Relaxed surfaces of CoFe2 (I4/mmm)

Miller indices refer to the conventional cell with roughly a = 2.8 Å, c = 8.5 Å. A slab's termination, or an adsorbate's site, needn't be the most stable one. Unless it was free, the lattice is the bulk crystal's, which may come from another functional.

A (103) slab (5 Co and 10 Fe atoms, net moment 37.3 μB), relaxed in r2SCAN:
15
Lattice="2.8328 0 0 -1.4164 6.0498 0 0 0 22.2466" pbc="T T F"
Fe 0 0.084 7.119
Fe 0 4.047 7.082
Co 1.416 2.075 7.177
Co 1.416 0.077 9.105
Fe 0 2.078 9.09
Fe 1.416 4.14 9.12
Fe 0 0.087 11.1
Fe 1.416 2.145 11.147
Co 0 4.141 11.123
Co 0 2.154 13.142
Fe 1.416 4.141 13.127
Fe 1.416 0.153 13.156
Co 0 0.157 15.069
Fe 1.416 2.147 15.128
Fe 0 4.234 15.165

A (103) slab with H added as an adsorbate (15 Co, 30 Fe and 1 H atoms, net moment 113.2 μB), relaxed in r2SCAN with the first 27 atoms held:
46
Lattice="-4.2492 6.0498 0 -4.2492 -6.0498 0 0 0 22.2466" pbc="T T F"
Fe -7.082 -2.003 5.832
Fe -4.249 -2.003 5.832
Fe -1.416 -2.003 5.832
Fe -4.249 -5.965 5.869
Co -5.666 -3.975 5.927
Co -2.833 -3.975 5.927
Fe -5.666 0.084 5.869
Fe -2.833 0.084 5.869
Co -4.249 2.075 5.927
Fe -4.249 -3.971 7.84
Fe -5.666 2.078 7.84
Fe -2.833 2.078 7.84
Fe -5.666 -1.91 7.87
Fe -2.833 -1.91 7.87
Co -7.082 0.077 7.855
Co -4.249 0.077 7.855
Co -1.416 0.077 7.855
Fe -4.249 4.14 7.87
Fe -4.249 -5.963 9.85
Fe -5.666 0.087 9.85
Fe -2.833 0.087 9.85
Fe -5.666 -3.905 9.897
Fe -2.833 -3.905 9.897
Co -7.082 -1.909 9.873
Co -4.249 -1.909 9.873
Co -1.416 -1.909 9.873
Fe -4.249 2.145 9.897
Co -4.249 -3.894 11.885
Fe -5.665 -1.908 11.878
Fe -2.834 -1.908 11.878
Fe -7.082 0.154 11.912
Fe -4.249 0.161 11.914
Fe -1.417 0.154 11.912
Co -5.67 2.156 11.899
Co -2.828 2.156 11.899
Fe -4.249 4.143 11.88
Co -5.667 0.16 13.825
Co -2.831 0.16 13.825
Co -4.249 -5.882 13.855
Fe -5.664 -3.898 13.897
Fe -2.834 -3.898 13.897
Fe -7.077 -1.814 13.909
Fe -4.249 -1.795 13.908
Fe -1.421 -1.814 13.909
Fe -4.249 2.155 13.895
H -4.249 -4.508 14.886

A (103) slab with H added as an adsorbate (15 Co, 30 Fe and 1 H atoms, net moment 113.3 μB), relaxed in r2SCAN with the first 27 atoms held:
46
Lattice="-4.2492 6.0498 0 -4.2492 -6.0498 0 0 0 22.2466" pbc="T T F"
Fe -7.082 -2.003 5.832
Fe -4.249 -2.003 5.832
Fe -1.416 -2.003 5.832
Fe -4.249 -5.965 5.869
Co -5.666 -3.975 5.927
Co -2.833 -3.975 5.927
Fe -5.666 0.084 5.869
Fe -2.833 0.084 5.869
Co -4.249 2.075 5.927
Fe -4.249 -3.971 7.84
Fe -5.666 2.078 7.84
Fe -2.833 2.078 7.84
Fe -5.666 -1.91 7.87
Fe -2.833 -1.91 7.87
Co -7.082 0.077 7.855
Co -4.249 0.077 7.855
Co -1.416 0.077 7.855
Fe -4.249 4.14 7.87
Fe -4.249 -5.963 9.85
Fe -5.666 0.087 9.85
Fe -2.833 0.087 9.85
Fe -5.666 -3.905 9.897
Fe -2.833 -3.905 9.897
Co -7.082 -1.909 9.873
Co -4.249 -1.909 9.873
Co -1.416 -1.909 9.873
Fe -4.249 2.145 9.897
Co -4.249 -3.896 11.885
Fe -5.667 -1.906 11.874
Fe -2.832 -1.906 11.874
Fe -7.082 0.157 11.915
Fe -4.249 0.158 11.913
Fe -1.416 0.157 11.915
Co -5.67 2.156 11.899
Co -2.829 2.156 11.899
Fe -4.249 4.138 11.877
Co -4.249 -5.917 13.832
Co -5.665 0.166 13.822
Co -2.834 0.166 13.822
Fe -5.668 -3.895 13.898
Fe -2.831 -3.895 13.898
Fe -7.077 -1.812 13.919
Fe -4.249 -1.812 13.914
Fe -1.421 -1.812 13.919
Fe -4.249 2.148 13.891
H -4.249 -3.334 14.868

A (103) slab with N added as an adsorbate (15 Co, 30 Fe and 1 N atoms, net moment 112.4 μB), relaxed in r2SCAN with the first 27 atoms held:
46
Lattice="-4.2492 6.0498 0 -4.2492 -6.0498 0 0 0 22.2466" pbc="T T F"
Fe -7.082 -2.003 5.832
Fe -4.249 -2.003 5.832
Fe -1.416 -2.003 5.832
Fe -4.249 -5.965 5.869
Co -5.666 -3.975 5.927
Co -2.833 -3.975 5.927
Fe -5.666 0.084 5.869
Fe -2.833 0.084 5.869
Co -4.249 2.075 5.927
Fe -4.249 -3.971 7.84
Fe -5.666 2.078 7.84
Fe -2.833 2.078 7.84
Fe -5.666 -1.91 7.87
Fe -2.833 -1.91 7.87
Co -7.082 0.077 7.855
Co -4.249 0.077 7.855
Co -1.416 0.077 7.855
Fe -4.249 4.14 7.87
Fe -4.249 -5.963 9.85
Fe -5.666 0.087 9.85
Fe -2.833 0.087 9.85
Fe -5.666 -3.905 9.897
Fe -2.833 -3.905 9.897
Co -7.082 -1.909 9.873
Co -4.249 -1.909 9.873
Co -1.416 -1.909 9.873
Fe -4.249 2.145 9.897
Co -4.249 -3.89 11.874
Fe -5.668 -1.919 11.896
Fe -2.83 -1.919 11.896
Fe -4.249 0.134 11.904
Fe -7.083 0.172 11.936
Fe -1.416 0.172 11.936
Co -5.637 2.157 11.864
Co -2.861 2.157 11.864
Fe -4.249 4.164 11.871
Co -5.606 0.104 13.822
Co -2.892 0.104 13.822
Co -4.249 -5.735 13.908
Fe -7.134 -1.744 13.916
Fe -1.364 -1.744 13.916
Fe -6.836 2.162 13.897
Fe -4.249 2.158 13.868
Fe -1.662 2.162 13.897
Fe -4.249 -1.943 14.008
N -4.249 -3.845 14.64

A (103) slab with N added as an adsorbate (15 Co, 30 Fe and 1 N atoms, net moment 112.6 μB), relaxed in r2SCAN with the first 27 atoms held:
46
Lattice="-4.2492 6.0498 0 -4.2492 -6.0498 0 0 0 22.2466" pbc="T T F"
Fe -7.082 -2.003 5.832
Fe -4.249 -2.003 5.832
Fe -1.416 -2.003 5.832
Fe -4.249 -5.965 5.869
Co -5.666 -3.975 5.927
Co -2.833 -3.975 5.927
Fe -5.666 0.084 5.869
Fe -2.833 0.084 5.869
Co -4.249 2.075 5.927
Fe -4.249 -3.971 7.84
Fe -5.666 2.078 7.84
Fe -2.833 2.078 7.84
Fe -5.666 -1.91 7.87
Fe -2.833 -1.91 7.87
Co -7.082 0.077 7.855
Co -4.249 0.077 7.855
Co -1.416 0.077 7.855
Fe -4.249 4.14 7.87
Fe -4.249 -5.963 9.85
Fe -5.666 0.087 9.85
Fe -2.833 0.087 9.85
Fe -5.666 -3.905 9.897
Fe -2.833 -3.905 9.897
Co -7.082 -1.909 9.873
Co -4.249 -1.909 9.873
Co -1.416 -1.909 9.873
Fe -4.249 2.145 9.897
Fe -5.697 -1.906 11.846
Fe -4.218 4.144 11.846
Co -4.26 -3.877 11.907
Fe -2.833 -1.906 11.905
Fe -4.259 0.143 11.926
Fe -1.407 0.143 11.926
Fe -7.082 0.185 11.901
Co -2.833 2.131 11.887
Co -5.655 2.173 11.907
Co -4.177 -5.825 13.821
Co -5.738 0.224 13.821
Fe -2.833 -3.797 13.944
Fe -7.082 -1.825 13.915
Co -2.833 0.016 13.869
Fe -4.194 2.066 13.879
Fe -1.472 2.066 13.879
Fe -4.575 -1.83 13.954
Fe -5.34 4.22 13.954
N -2.833 -1.882 14.439

A (103) slab with N added as an adsorbate (15 Co, 30 Fe and 1 N atoms, net moment 112.4 μB), relaxed in r2SCAN with the first 27 atoms held:
46
Lattice="-4.2492 6.0498 0 -4.2492 -6.0498 0 0 0 22.2466" pbc="T T F"
Fe -7.082 -2.003 5.832
Fe -4.249 -2.003 5.832
Fe -1.416 -2.003 5.832
Fe -4.249 -5.965 5.869
Co -5.666 -3.975 5.927
Co -2.833 -3.975 5.927
Fe -5.666 0.084 5.869
Fe -2.833 0.084 5.869
Co -4.249 2.075 5.927
Fe -4.249 -3.971 7.84
Fe -5.666 2.078 7.84
Fe -2.833 2.078 7.84
Fe -5.666 -1.91 7.87
Fe -2.833 -1.91 7.87
Co -7.082 0.077 7.855
Co -4.249 0.077 7.855
Co -1.416 0.077 7.855
Fe -4.249 4.14 7.87
Fe -4.249 -5.963 9.85
Fe -5.666 0.087 9.85
Fe -2.833 0.087 9.85
Fe -5.666 -3.905 9.897
Fe -2.833 -3.905 9.897
Co -7.082 -1.909 9.873
Co -4.249 -1.909 9.873
Co -1.416 -1.909 9.873
Fe -4.249 2.145 9.897
Co -4.243 -3.905 11.912
Fe -5.666 -1.934 11.87
Fe -2.835 -1.892 11.898
Fe -7.049 0.155 11.87
Fe -4.283 0.155 11.87
Fe -1.416 0.159 11.912
Co -2.839 2.145 11.912
Co -5.666 2.18 11.885
Fe -4.247 4.157 11.898
Co -8.286 0.165 13.834
Co -5.666 0.157 13.775
Co -3.046 0.165 13.834
Fe -2.778 -3.856 13.88
Fe -7.025 -1.858 13.919
Fe -4.306 -1.858 13.919
Fe -4.304 2.193 13.88
Fe -5.666 -3.98 13.961
Fe -1.416 -1.728 14.004
N -1.416 0.173 14.584

A (103) slab (15 Co and 30 Fe atoms, net moment 113.8 μB), relaxed in r2SCAN with the first 27 atoms held:
45
Lattice="-4.2492 6.0498 0 -4.2492 -6.0498 0 0 0 22.2466" pbc="T T F"
Fe -7.082 -2.003 5.832
Fe -4.249 -2.003 5.832
Fe -1.416 -2.003 5.832
Fe -4.249 -5.965 5.869
Co -5.666 -3.975 5.927
Co -2.833 -3.975 5.927
Fe -5.666 0.084 5.869
Fe -2.833 0.084 5.869
Co -4.249 2.075 5.927
Fe -4.249 -3.971 7.84
Fe -5.666 2.078 7.84
Fe -2.833 2.078 7.84
Fe -5.666 -1.91 7.87
Fe -2.833 -1.91 7.87
Co -7.082 0.077 7.855
Co -4.249 0.077 7.855
Co -1.416 0.077 7.855
Fe -4.249 4.14 7.87
Fe -4.249 -5.963 9.85
Fe -5.666 0.087 9.85
Fe -2.833 0.087 9.85
Fe -5.666 -3.905 9.897
Fe -2.833 -3.905 9.897
Co -7.082 -1.909 9.873
Co -4.249 -1.909 9.873
Co -1.416 -1.909 9.873
Fe -4.249 2.145 9.897
Co -4.25 -3.896 11.894
Fe -5.666 -1.909 11.879
Fe -2.833 -1.911 11.88
Fe -7.082 0.156 11.913
Fe -4.25 0.154 11.915
Fe -1.416 0.154 11.915
Co -5.665 2.154 11.894
Co -2.833 2.153 11.895
Fe -4.248 4.141 11.879
Co -4.249 -5.897 13.831
Co -5.666 0.153 13.831
Co -2.833 0.152 13.838
Fe -5.666 -3.905 13.878
Fe -2.833 -3.904 13.887
Fe -7.082 -1.816 13.928
Fe -4.252 -1.817 13.922
Fe -1.413 -1.817 13.922
Fe -4.249 2.144 13.878
